Relaxed point defects in NdTa3O9 (P21/m)

Each is one defect in a periodic cell, named by the atoms that it adds and removes. Nearby atoms may have rearranged, and its site needn't be the most stable one. Unless it was free, the lattice is the bulk crystal's, which may come from another functional.

O in place of one Ta atom (Nd8O73Ta23, charge -4, atomic moments summing to 0.9 μB), loosely relaxed in r2SCAN:
104
Lattice="-0.35 7.5459 8.2093 0.35 7.5459 -8.2093 -10.8079 7.5459 -0.0037" pbc="T T T"
O -0.581 7.974 -6.482
O -5.948 10.861 -6.488
Ta -2.301 7.49 -5.719
O -2.81 9.434 -5.663
Ta -7.697 11.357 -5.735
Ta -2.324 11.371 -5.746
O -7.059 13.177 -5.456
Ta -7.739 15.044 -5.53
Nd -5.017 9.416 -4.641
O -9.36 14.762 -4.625
Nd -10.421 16.948 -4.617
O -3.805 7.251 -4.39
O -9.165 11.572 -4.392
O -3.787 11.618 -4.375
O -6.556 15.373 -4.042
O -1.327 7.857 -3.854
O -6.669 10.962 -3.879
O -1.274 11.03 -3.836
Nd 0.047 5.687 -3.583
Nd -5.524 13.285 -3.513
O -8.98 17.129 -2.862
O -8.814 9.383 -2.847
O -3.385 9.44 -2.795
O -2.26 5.664 -2.56
O -2.237 13.203 -2.568
Ta -8.117 11.296 -2.458
Ta -2.749 11.281 -2.489
O -7.593 13.042 -2.543
Ta -2.742 7.598 -2.425
O -4.499 7.108 -1.785
O -4.502 11.75 -1.756
O -10.368 14.587 -1.836
O -9.917 11.713 -1.745
O -4.436 14.648 -1.734
O -9.905 19.385 -1.732
O -8.195 15.41 -1.436
O -7.039 7.93 -1.057
O -1.684 3.413 -0.998
O -7.064 10.837 -0.971
O -1.681 10.977 -1.007
O -7.071 18.436 -1.022
O -1.814 7.966 -0.887
O -6.99 15.474 -0.932
O -4.854 9.424 -0.161
O -4.885 16.961 -0.152
O -10.339 9.45 -0.112
Ta -10.753 15.113 -0.149
O -10.37 17.01 -0.145
Ta -0.013 3.834 0.007
Ta -10.672 7.569 0.048
Ta -5.432 7.553 0.034
Ta -5.415 11.28 -0.021
Ta -5.361 15.071 0.01
Ta -5.429 18.843 -0.038
Ta -10.797 18.924 -0.028
O -5.869 5.637 0.093
O -5.868 13.185 0.12
O -0.503 5.648 0.24
O -0.48 13.222 0.186
O -3.734 4.134 0.984
O -3.736 7.142 1
O -9.048 7.225 0.953
O -9.105 11.698 0.961
O -3.723 11.688 0.989
O -9.131 14.687 0.971
O -3.717 14.689 1.005
O -9.118 19.22 0.992
O -6.321 8.006 1.649
O -6.293 10.882 1.736
O -0.919 3.337 1.757
O -0.91 7.984 1.772
O -0.901 10.918 1.754
O -6.262 15.507 1.784
Ta -2.627 7.49 2.443
Ta -8.056 15.022 2.43
O -3.132 9.438 2.544
Ta -8.069 11.367 2.456
Ta -2.657 11.371 2.459
O -8.538 16.952 2.5
O -8.547 9.458 2.553
O -7.38 13.199 2.746
O -2.017 5.647 2.794
O -2.027 13.205 2.798
Nd -5.361 9.4 3.527
Nd -10.763 16.962 3.529
O -4.094 7.269 3.839
O -4.123 11.619 3.832
O -9.536 11.678 3.773
O -9.523 14.78 3.788
O -7.026 11.024 4.345
O -7.021 15.373 4.338
O -1.584 7.834 4.365
O -1.615 11.015 4.368
Nd -0.363 5.672 4.643
Nd -5.799 13.21 4.652
O -3.72 9.438 5.417
O -8.025 13.217 5.605
Ta -3.048 7.61 5.743
Ta -8.531 11.17 5.688
Ta -3.071 11.274 5.715
Ta -8.493 15.137 5.706
O -4.845 11.729 6.438
O -10.251 14.658 6.447
O -1.979 7.911 7.19

O in place of one Ta atom (Nd8O73Ta23, charge -6, atomic moments summing to 0.9 μB), loosely relaxed in r2SCAN:
104
Lattice="-0.35 7.5459 8.2093 0.35 7.5459 -8.2093 -10.8079 7.5459 -0.0037" pbc="T T T"
Ta -5.118 11.322 -8.142
O -6.016 10.897 -6.457
O -0.54 7.994 -6.441
Ta -2.317 7.512 -5.733
Ta -2.343 11.405 -5.683
O -9.006 13.236 -5.731
O -2.806 9.475 -5.617
Ta -7.776 11.557 -5.609
Ta -7.726 14.903 -5.559
O -6.65 13.184 -5.449
Nd -5.052 9.465 -4.643
Nd -10.398 16.996 -4.579
O -3.789 7.281 -4.358
O -9.268 14.968 -4.41
O -3.794 11.65 -4.315
O -9.222 11.415 -4.228
O -6.561 15.366 -4.052
O -1.278 7.897 -3.789
O -6.695 10.986 -3.829
O -1.269 11.064 -3.782
Nd 0.148 5.746 -3.558
Nd -5.552 13.333 -3.373
O -3.388 9.471 -2.769
O -8.972 17.105 -2.768
O -8.818 9.377 -2.729
O -7.746 13.054 -2.65
O -2.212 5.695 -2.537
O -2.241 13.23 -2.518
Ta -2.725 7.621 -2.436
Ta -8.151 11.279 -2.379
Ta -2.745 11.3 -2.436
O -4.482 7.134 -1.769
O -9.937 11.745 -1.669
O -4.48 11.773 -1.693
O -10.193 14.604 -1.748
O -4.437 14.702 -1.702
O -9.901 19.387 -1.708
O -7.004 7.962 -1.05
O -1.667 11.007 -0.96
O -7.025 15.464 -0.967
O -7.054 18.478 -0.989
O -1.731 3.461 -0.934
O -1.787 7.978 -0.893
O -7.041 10.911 -0.916
O -10.414 9.506 -0.128
O -4.836 9.459 -0.115
Ta -10.769 15.093 -0.115
Ta -5.553 15.191 -0.069
O -10.396 17.008 -0.133
O -4.851 17.046 -0.093
Ta -10.755 18.904 0.015
Ta -0.043 3.846 0.061
O -5.856 5.693 0.102
Ta -10.684 7.593 0.078
Ta -5.407 7.601 0.056
Ta -5.385 11.359 0.062
O -5.825 13.203 0.173
O -0.399 13.242 0.225
O -0.559 5.684 0.279
O -8.976 7.478 0.874
O -9.016 19.073 0.923
O -3.715 7.179 1.037
O -9.144 11.721 1.023
O -9.145 14.743 0.999
O -3.668 14.723 1.033
O -3.749 4.202 1.06
O -3.678 11.696 1.052
O -6.342 8.033 1.659
O -0.93 3.372 1.813
O -0.916 8.014 1.823
O -6.275 10.926 1.795
O -0.869 10.937 1.798
O -6.294 15.559 1.801
Ta -2.63 7.522 2.496
Ta -8.076 11.358 2.501
Ta -2.615 11.405 2.538
Ta -8.071 15.095 2.46
O -8.505 9.476 2.586
O -3.129 9.46 2.601
O -8.538 16.999 2.579
O -7.416 13.232 2.781
O -1.995 13.236 2.849
O -2.012 5.678 2.85
Nd -5.396 9.4 3.547
Nd -10.758 16.949 3.591
O -9.536 11.678 3.834
O -9.529 14.798 3.84
O -4.093 7.289 3.89
O -4.12 11.66 3.87
O -1.584 7.845 4.419
O -7.022 11.043 4.386
O -1.618 11.031 4.409
O -7.017 15.397 4.375
Nd -0.364 5.686 4.698
Nd -5.807 13.231 4.674
O -3.714 9.469 5.447
Ta -8.525 11.148 5.733
O -8.017 13.222 5.653
Ta -8.48 15.127 5.746
Ta -3.062 7.644 5.788
Ta -3.097 11.325 5.765
O -4.84 11.778 6.473
O -10.249 14.662 6.476
O -1.969 7.932 7.227

Nd in place of one O atom (Nd9O71Ta24, charge +1), loosely relaxed in r2SCAN:
104
Lattice="-0.35 7.5459 8.2093 0.35 7.5459 -8.2093 -10.8079 7.5459 -0.0037" pbc="T T T"
O -8.746 14.729 -7.239
O -6.076 10.858 -6.545
O -0.529 8.002 -6.444
Ta -7.691 15.073 -5.77
Ta -2.288 7.503 -5.735
O -2.795 9.432 -5.656
Ta -2.288 11.361 -5.735
Ta -7.75 11.457 -5.661
O -7.044 13.237 -5.448
Nd -5.057 9.433 -4.72
Nd -10.433 16.978 -4.608
O -3.788 7.257 -4.387
O -9.235 11.615 -4.367
O -3.788 11.608 -4.387
O -9.195 14.805 -4.394
O -6.697 11.027 -3.858
O -6.689 15.381 -3.856
O -1.285 7.834 -3.844
O -1.285 11.031 -3.844
Nd -0.065 5.653 -3.566
Nd -5.425 13.208 -3.564
O -8.817 9.432 -2.796
O -3.419 9.433 -2.819
O -7.669 13.153 -2.594
Ta -8.198 15.058 -2.563
O -2.265 5.672 -2.542
Ta -2.776 7.609 -2.497
Ta -2.776 11.256 -2.497
O -2.265 13.193 -2.542
O -8.715 16.978 -2.549
Ta -8.162 11.248 -2.447
O -4.516 7.112 -1.77
O -4.516 11.753 -1.77
O -4.486 14.649 -1.765
O -9.95 14.677 -1.76
O -9.949 19.28 -1.761
O -9.912 11.759 -1.743
O -1.665 3.406 -0.982
O -7.084 7.929 -0.988
O -1.688 7.998 -1.024
O -7.084 10.936 -0.987
O -1.688 10.868 -1.025
O -7.072 15.265 -1.036
O -7.072 18.692 -1.036
O -10.273 9.433 -0.162
O -4.886 9.433 -0.156
O -5.07 16.978 -0.157
Ta -5.346 3.833 -0.03
Ta -0.133 7.48 0.004
Ta -10.782 7.583 0.005
Ta -5.397 7.565 -0.008
Ta -10.782 11.283 0.005
Ta -5.397 11.3 -0.008
Ta -0.132 11.385 0.004
Ta -5.346 15.032 -0.031
Nd -8.181 16.978 0.124
O -0.438 5.633 0.215
O -5.847 5.691 0.2
O -5.847 13.174 0.2
O -0.438 13.232 0.215
O -3.709 4.135 0.996
O -3.703 7.178 0.973
O -9.095 11.682 0.969
O -3.702 11.686 0.972
O -3.709 14.73 0.996
O -9.159 14.81 0.992
O -9.159 19.146 0.993
O -6.294 8.013 1.749
O -0.932 8.008 1.723
O -6.294 10.852 1.749
O -0.932 10.856 1.722
O -6.426 15.554 1.664
O -0.879 3.317 1.766
Ta -8.041 11.338 2.439
Ta -2.693 7.493 2.47
Ta -2.692 11.37 2.47
Ta -8.1 14.954 2.548
O -8.58 16.978 2.537
O -8.575 9.433 2.563
O -3.159 9.432 2.573
O -2.017 5.664 2.773
O -7.393 13.174 2.761
O -2.017 13.2 2.773
Nd -10.792 16.978 3.532
Nd -5.371 9.432 3.601
O -4.134 7.257 3.838
O -9.545 11.606 3.815
O -4.134 11.608 3.838
O -9.585 14.796 3.842
O -1.622 7.831 4.377
O -7.039 11.029 4.353
O -1.622 11.033 4.377
O -7.047 15.384 4.351
Nd -0.415 5.665 4.644
Nd -5.775 13.202 4.646
O -3.724 9.432 5.454
Ta -8.547 11.353 5.646
O -8.019 13.258 5.615
Ta -3.062 7.602 5.739
Ta -3.062 11.263 5.739
Ta -8.511 15.163 5.761
O -4.836 11.762 6.445
O -10.262 14.652 6.466
O -2.015 7.913 7.226

Nd in place of one O atom (Nd9O71Ta24, charge +3), loosely relaxed in r2SCAN:
104
Lattice="-0.35 7.5459 8.2093 0.35 7.5459 -8.2093 -10.8079 7.5459 -0.0037" pbc="T T T"
O -0.586 7.978 -6.466
O -5.944 10.83 -6.472
Ta -7.675 11.317 -5.769
Ta -2.341 7.484 -5.731
Ta -2.341 11.38 -5.731
O -2.777 9.432 -5.629
Ta -7.749 14.865 -5.592
O -6.965 13.134 -5.415
Nd -10.474 16.978 -4.672
Nd -4.995 9.433 -4.584
O -3.775 7.27 -4.352
O -9.182 11.612 -4.384
O -3.774 11.595 -4.351
O -9.245 14.824 -4.365
O -6.68 11.019 -3.862
O -1.264 7.826 -3.814
O -1.264 11.039 -3.814
O -6.706 15.368 -3.846
Nd -0.067 5.661 -3.54
Nd -5.397 13.19 -3.533
O -8.804 16.978 -2.827
O -8.737 9.432 -2.672
O -3.365 9.432 -2.732
Ta -8.181 11.342 -2.574
O -7.693 13.251 -2.615
O -2.288 5.65 -2.546
Ta -2.691 7.606 -2.455
Ta -2.691 11.259 -2.455
O -2.288 13.215 -2.545
Ta -8.163 15.173 -2.412
O -4.472 7.112 -1.74
O -9.916 11.743 -1.74
O -4.472 11.752 -1.74
O -9.902 14.667 -1.718
O -4.518 14.658 -1.749
O -9.902 19.289 -1.718
O -7.078 7.758 -1.066
O -7.078 11.106 -1.067
O -1.71 3.368 -0.992
O -1.648 7.912 -0.96
O -1.648 10.952 -0.96
O -7.088 15.497 -0.966
O -7.088 18.46 -0.966
O -10.293 9.433 -0.156
O -4.879 16.978 -0.168
O -5.196 9.432 -0.133
O -10.264 16.978 -0.1
Ta -0.101 3.807 -0.001
Ta -5.326 7.446 -0.018
Ta -5.326 11.418 -0.018
Ta -10.786 15.119 0.04
Ta -5.386 15.119 -0.001
Ta -0.101 15.058 -0.001
Ta -10.786 18.838 0.04
Ta -5.386 18.838 -0.001
O -5.907 5.633 0.159
O -0.455 5.656 0.181
O -5.907 13.231 0.158
O -0.454 13.209 0.18
Nd -7.973 9.432 0.287
O -3.734 4.165 0.995
O -3.72 7.189 1.005
O -3.72 11.676 1.005
O -9.106 14.675 1.003
O -3.734 14.7 0.995
O -9.106 19.281 1.003
O -9.138 7.359 1.05
O -9.138 11.506 1.05
O -0.935 3.34 1.743
O -6.46 7.979 1.664
O -6.459 10.886 1.664
O -6.294 15.581 1.738
O -0.888 7.983 1.781
O -0.888 10.881 1.781
Ta -8.025 15.094 2.44
Ta -2.649 7.503 2.507
Ta -2.649 11.361 2.506
O -8.591 16.978 2.548
O -3.14 9.432 2.565
Ta -8.098 11.546 2.617
O -2.024 5.661 2.797
O -2.025 13.203 2.797
O -7.315 13.277 2.794
Nd -5.458 9.432 3.482
Nd -10.788 16.978 3.61
O -4.148 7.262 3.833
O -9.595 11.586 3.844
O -4.148 11.603 3.833
O -9.532 14.798 3.826
O -7.029 15.392 4.347
O -1.641 7.835 4.381
O -7.056 11.043 4.363
O -1.641 11.029 4.381
Nd -0.417 5.657 4.67
Nd -5.747 13.221 4.676
O -3.782 9.432 5.404
O -8.043 13.16 5.594
Ta -8.531 15.069 5.635
Ta -3.129 7.617 5.73
Ta -3.13 11.248 5.729
Ta -8.512 11.237 5.797
O -4.869 11.752 6.46
O -10.266 14.668 6.469
O -2.06 7.952 7.218

Nd in place of one O atom (Nd9O71Ta24, charge +5), loosely relaxed in r2SCAN:
104
Lattice="-0.35 7.5459 8.2093 0.35 7.5459 -8.2093 -10.8079 7.5459 -0.0037" pbc="T T T"
O -8.823 14.631 -7.213
O -6.099 10.898 -6.556
O -0.536 8.035 -6.449
Ta -7.715 15.082 -5.795
Ta -2.279 7.505 -5.701
Ta -2.279 11.36 -5.701
O -2.787 9.432 -5.635
Ta -7.764 11.462 -5.617
O -7.094 13.236 -5.447
Nd -5.041 9.433 -4.696
Nd -10.442 16.979 -4.577
O -3.773 7.268 -4.36
O -9.261 11.615 -4.379
O -3.773 11.597 -4.36
O -9.203 14.838 -4.363
O -6.727 11.036 -3.888
O -6.698 15.382 -3.884
O -1.281 7.824 -3.836
O -1.282 11.041 -3.836
Nd -0.065 5.658 -3.568
Nd -5.406 13.208 -3.575
O -8.835 9.432 -2.82
O -3.385 9.432 -2.776
O -7.707 13.152 -2.638
Ta -8.165 15.051 -2.582
O -2.252 5.663 -2.518
Ta -2.745 7.61 -2.46
Ta -2.745 11.255 -2.46
O -2.252 13.202 -2.518
O -8.733 16.979 -2.504
Ta -8.184 11.24 -2.43
O -4.5 7.115 -1.757
O -4.5 11.75 -1.757
O -4.456 14.642 -1.762
O -9.913 11.765 -1.701
O -9.912 14.655 -1.68
O -9.911 19.302 -1.68
O -7.05 15.237 -1.083
O -7.05 18.719 -1.083
O -1.629 3.327 -1.006
O -7.084 7.939 -1
O -1.585 7.996 -1.021
O -7.084 10.926 -1.001
O -1.584 10.869 -1.022
O -5.274 16.978 -0.157
O -10.146 9.432 -0.14
O -4.89 9.432 -0.15
Ta -5.282 3.901 -0.036
Ta -0.142 7.235 0.021
Ta -5.389 7.574 -0.018
Ta -10.795 7.662 0.016
Ta -10.795 11.203 0.015
Ta -5.389 11.291 -0.017
Ta -0.142 11.63 0.021
Ta -5.282 14.963 -0.036
O -0.681 5.542 0.211
O -5.887 5.684 0.172
O -5.887 13.18 0.173
O -0.68 13.322 0.211
Nd -7.801 16.978 0.205
O -9.197 15.027 0.943
O -9.197 18.929 0.943
O -3.686 4.117 0.991
O -3.723 7.163 0.97
O -3.723 11.701 0.97
O -9.173 11.78 0.996
O -3.687 14.747 0.992
O -6.329 8.004 1.722
O -0.915 7.987 1.675
O -6.329 10.861 1.722
O -0.914 10.877 1.675
O -6.449 15.513 1.654
O -0.886 3.283 1.76
Ta -8.065 11.33 2.415
Ta -2.689 7.489 2.457
O -8.611 9.433 2.522
Ta -2.689 11.375 2.457
O -3.108 9.432 2.559
Ta -8.115 14.949 2.592
O -8.52 16.979 2.562
O -2.006 5.659 2.772
O -7.445 13.175 2.763
O -2.006 13.205 2.772
Nd -10.81 16.978 3.516
Nd -5.36 9.433 3.585
O -4.12 7.263 3.829
O -9.553 11.573 3.846
O -4.119 11.603 3.829
O -9.611 14.796 3.831
O -7.048 11.029 4.326
O -7.078 15.375 4.322
O -1.613 7.826 4.358
O -1.613 11.039 4.358
Nd -0.415 5.661 4.641
Nd -5.756 13.203 4.634
O -3.731 9.432 5.442
Ta -8.514 11.361 5.627
O -8.057 13.259 5.571
Ta -3.034 7.616 5.721
Ta -3.034 11.249 5.721
Ta -8.534 15.172 5.78
O -4.806 11.769 6.447
O -10.263 14.646 6.508
O -1.979 7.991 7.203

Nd in place of one O atom (Nd9O71Ta24, charge +4, atomic moments summing to 0.5 μB), loosely relaxed in r2SCAN:
104
Lattice="-0.35 7.5459 8.2093 0.35 7.5459 -8.2093 -10.8079 7.5459 -0.0037" pbc="T T T"
O -0.586 7.976 -6.462
O -5.963 10.817 -6.481
Ta -7.695 11.283 -5.781
Ta -2.348 7.485 -5.739
Ta -2.348 11.379 -5.739
O -2.773 9.432 -5.628
Ta -7.701 14.786 -5.591
O -6.949 13.1 -5.428
Nd -10.505 16.978 -4.669
Nd -4.992 9.433 -4.583
O -9.184 11.613 -4.387
O -9.231 14.828 -4.383
O -3.773 7.273 -4.348
O -3.772 11.592 -4.347
O -6.683 11.012 -3.873
O -6.718 15.389 -3.894
O -1.261 7.835 -3.81
O -1.261 11.03 -3.81
Nd -0.066 5.665 -3.544
Nd -5.374 13.182 -3.518
O -8.797 16.978 -2.863
O -8.726 9.432 -2.66
O -3.371 9.433 -2.724
Ta -8.18 11.348 -2.584
O -7.68 13.258 -2.642
O -2.291 5.657 -2.542
Ta -2.682 7.613 -2.454
Ta -2.681 11.252 -2.454
O -2.291 13.208 -2.541
Ta -8.18 15.171 -2.425
O -4.47 7.114 -1.73
O -9.907 11.746 -1.737
O -4.47 11.75 -1.73
O -9.905 14.673 -1.727
O -4.521 14.654 -1.745
O -9.905 19.283 -1.726
O -7.078 7.75 -1.07
O -7.078 11.114 -1.07
O -1.704 3.375 -0.98
O -1.648 7.916 -0.954
O -1.648 10.948 -0.954
O -7.087 15.491 -0.99
O -7.087 18.465 -0.99
O -4.892 16.978 -0.164
O -10.294 9.432 -0.15
O -5.221 9.432 -0.116
O -10.254 16.978 -0.101
Ta -0.093 3.812 0.007
Ta -5.323 7.445 -0.029
Ta -5.323 11.419 -0.029
Ta -10.791 15.123 0.045
Ta -5.398 15.119 -0.005
Ta -0.093 15.053 0.007
Ta -10.791 18.833 0.045
Ta -5.397 18.837 -0.005
O -5.914 5.641 0.181
O -0.444 5.66 0.184
O -5.914 13.222 0.18
O -0.444 13.205 0.184
Nd -7.979 9.432 0.255
O -3.745 4.163 0.994
O -3.739 7.204 1.024
O -3.739 11.659 1.024
O -9.099 14.666 0.99
O -3.746 14.701 0.994
O -9.099 19.289 0.991
O -9.131 7.383 1.07
O -9.132 11.482 1.069
O -0.936 3.343 1.747
O -6.503 8.022 1.683
O -6.503 10.843 1.683
O -6.313 15.593 1.729
O -0.883 7.982 1.787
O -0.883 10.883 1.787
Ta -8.045 15.127 2.428
Ta -2.642 7.497 2.513
Ta -2.642 11.367 2.513
O -8.64 16.978 2.533
O -3.116 9.432 2.585
Ta -8.051 11.624 2.618
O -2.027 5.657 2.799
O -2.027 13.207 2.798
O -7.3 13.31 2.781
Nd -5.393 9.432 3.509
Nd -10.814 16.978 3.637
O -4.147 7.265 3.842
O -9.581 11.582 3.826
O -4.147 11.6 3.841
O -9.534 14.797 3.822
O -7.068 11.022 4.315
O -7.034 15.399 4.336
O -1.642 7.824 4.391
O -1.642 11.041 4.391
Nd -0.416 5.654 4.665
Nd -5.724 13.229 4.691
O -3.768 9.432 5.421
O -8.03 13.153 5.568
Ta -8.53 15.063 5.626
Ta -3.123 7.611 5.746
Ta -3.123 11.255 5.745
Ta -8.53 11.24 5.784
O -4.871 11.757 6.464
O -10.258 14.665 6.472
O -2.055 7.945 7.231

Nd in place of one O atom (Nd9O71Ta24, charge +6, atomic moments summing to 0.8 μB), loosely relaxed in r2SCAN:
104
Lattice="-0.35 7.5459 8.2093 0.35 7.5459 -8.2093 -10.8079 7.5459 -0.0037" pbc="T T T"
O -8.816 14.629 -7.214
O -6.077 10.876 -6.601
O -0.537 8.033 -6.451
Ta -7.707 15.084 -5.803
Ta -2.279 7.502 -5.706
Ta -2.279 11.362 -5.706
O -2.791 9.432 -5.65
Ta -7.772 11.461 -5.613
O -7.078 13.23 -5.467
Nd -5.022 9.432 -4.663
Nd -10.449 16.978 -4.585
O -3.772 7.274 -4.36
O -9.254 11.622 -4.389
O -3.772 11.591 -4.36
O -9.193 14.837 -4.359
O -6.722 11.036 -3.906
O -6.695 15.373 -3.891
O -1.287 7.822 -3.84
O -1.287 11.042 -3.84
Nd -0.074 5.66 -3.565
Nd -5.399 13.201 -3.587
O -8.823 9.433 -2.842
O -3.385 9.432 -2.768
O -7.689 13.15 -2.623
Ta -8.168 15.047 -2.592
O -2.265 5.661 -2.515
Ta -2.743 7.609 -2.461
Ta -2.743 11.256 -2.461
O -2.265 13.203 -2.515
O -8.703 16.979 -2.468
Ta -8.175 11.236 -2.431
O -4.501 7.107 -1.746
O -9.899 11.759 -1.706
O -4.501 11.758 -1.746
O -4.465 14.634 -1.729
O -9.901 14.655 -1.676
O -9.9 19.302 -1.676
O -7.014 15.261 -1.096
O -7.014 18.696 -1.096
O -1.626 3.327 -1.002
O -7.064 7.982 -1.016
O -1.586 7.993 -1.023
O -7.064 10.883 -1.017
O -1.585 10.872 -1.023
O -4.786 9.433 -0.168
O -10.138 9.432 -0.139
O -5.263 16.978 -0.123
Ta -5.336 4.052 -0.008
Ta -0.141 7.24 0.022
Ta -5.376 7.629 -0.028
Ta -10.79 7.66 0.016
Ta -10.79 11.204 0.016
Ta -5.376 11.237 -0.028
Ta -0.141 11.624 0.022
Ta -5.336 14.813 -0.007
O -0.679 5.543 0.206
O -5.983 5.754 0.199
O -5.983 13.111 0.2
O -0.678 13.321 0.207
Nd -7.823 16.979 0.173
O -9.189 15.036 0.939
O -9.189 18.921 0.939
O -3.724 4.142 1.008
O -3.749 7.144 0.982
O -3.749 11.72 0.982
O -9.166 11.783 0.995
O -3.724 14.722 1.008
O -6.427 15.535 1.608
O -6.329 8.035 1.704
O -0.921 7.982 1.678
O -6.33 10.829 1.703
O -0.921 10.882 1.678
O -0.887 3.286 1.758
Ta -8.057 11.327 2.406
Ta -2.698 7.488 2.46
O -8.61 9.433 2.524
Ta -2.698 11.375 2.459
O -8.494 16.978 2.543
O -3.114 9.432 2.554
Ta -8.123 14.95 2.597
O -7.428 13.182 2.742
O -2.014 5.661 2.773
O -2.014 13.203 2.773
Nd -10.818 16.978 3.513
Nd -5.358 9.432 3.591
O -4.123 7.267 3.842
O -9.543 11.574 3.85
O -4.122 11.598 3.842
O -9.605 14.789 3.821
O -7.045 11.038 4.318
O -7.072 15.375 4.303
O -1.622 7.829 4.365
O -1.622 11.035 4.365
Nd -0.424 5.658 4.645
Nd -5.748 13.211 4.622
O -3.756 9.432 5.471
Ta -8.517 11.364 5.618
O -8.039 13.261 5.586
Ta -3.037 7.617 5.734
Ta -3.037 11.248 5.734
Ta -8.525 15.176 5.778
O -4.815 11.777 6.481
O -10.249 14.652 6.503
O -1.975 7.99 7.208

Nd in place of one Ta atom (Nd9O72Ta23, charge -2), loosely relaxed in r2SCAN:
104
Lattice="-0.35 7.5459 8.2093 0.35 7.5459 -8.2093 -10.8079 7.5459 -0.0037" pbc="T T T"
Ta -10.416 15.059 -8.191
O -8.745 14.727 -7.246
O -0.543 7.95 -6.457
O -5.949 10.869 -6.495
Ta -7.701 11.354 -5.756
Ta -2.314 11.38 -5.76
Ta -2.291 7.489 -5.707
Ta -7.732 15.036 -5.672
O -2.765 9.437 -5.644
O -7.062 13.184 -5.46
Nd -10.453 16.991 -4.687
Nd -5.006 9.412 -4.624
O -9.258 14.792 -4.491
O -9.164 11.59 -4.393
O -3.776 11.605 -4.389
O -3.761 7.253 -4.348
O -6.591 15.373 -3.975
O -6.671 10.963 -3.879
O -1.274 7.848 -3.802
O -1.268 11.055 -3.836
Nd -0.017 5.659 -3.599
Nd -5.44 13.217 -3.599
O -9.012 17.204 -2.883
O -8.825 9.412 -2.823
O -3.368 9.435 -2.787
O -2.288 13.215 -2.561
O -2.259 5.659 -2.55
Ta -8.107 11.253 -2.472
Ta -2.741 11.273 -2.482
O -7.526 13.05 -2.533
Ta -2.741 7.595 -2.438
Nd -8.167 15.232 -2.214
O -4.513 7.115 -1.782
O -9.89 11.729 -1.753
O -4.509 11.736 -1.781
O -10.274 14.537 -1.736
O -4.529 14.694 -1.748
O -9.903 19.395 -1.729
O -7.049 18.45 -1.069
O -1.672 3.395 -1.021
O -7.08 7.928 -1.02
O -7.072 10.843 -0.986
O -1.671 10.954 -1.009
O -1.826 7.943 -0.871
O -6.993 15.7 -0.472
O -4.878 9.419 -0.151
O -10.349 16.946 -0.167
O -10.35 9.423 -0.112
O -4.742 17.008 -0.083
Ta 0.001 3.767 -0.019
Ta -5.425 7.544 0.004
Ta -0.088 7.493 -0.008
Ta -5.408 11.307 -0.021
Ta -10.787 18.848 -0.033
Ta -5.389 18.826 -0.031
O -5.858 5.642 0.101
O -5.83 13.192 0.126
Ta -5.361 15.117 0.051
O -0.481 13.188 0.175
O -0.55 5.612 0.266
O -9.112 11.697 0.938
O -3.719 4.187 0.984
O -3.748 7.153 1.015
O -3.704 11.67 0.968
O -9.159 14.708 0.96
O -3.654 14.664 1.04
O -9.112 19.208 0.969
O -0.912 3.334 1.743
O -6.324 7.989 1.684
O -6.3 10.898 1.73
O -0.895 10.885 1.741
O -0.925 7.983 1.802
O -6.184 15.462 1.922
Ta -8.082 11.383 2.44
Ta -2.654 11.37 2.447
Ta -8.042 15.038 2.416
Ta -2.678 7.493 2.478
O -8.545 9.454 2.539
O -8.536 16.96 2.508
O -3.144 9.436 2.556
O -7.403 13.207 2.748
O -2.024 5.663 2.801
O -2.003 13.193 2.806
Nd -5.392 9.425 3.518
Nd -10.773 16.967 3.544
O -4.124 7.267 3.844
O -4.12 11.622 3.817
O -9.537 11.714 3.759
O -9.513 14.8 3.789
O -7.038 11.043 4.341
O -1.627 7.843 4.396
O -1.618 11.016 4.364
O -7.036 15.386 4.374
Nd -0.383 5.689 4.631
Nd -5.782 13.224 4.613
O -3.745 9.439 5.406
O -8.018 13.233 5.621
Ta -8.512 11.301 5.694
Ta -3.089 11.267 5.714
Ta -8.497 15.162 5.715
Ta -3.102 7.613 5.763
O -4.85 11.745 6.424
O -10.264 14.667 6.441
O -2.021 7.903 7.22
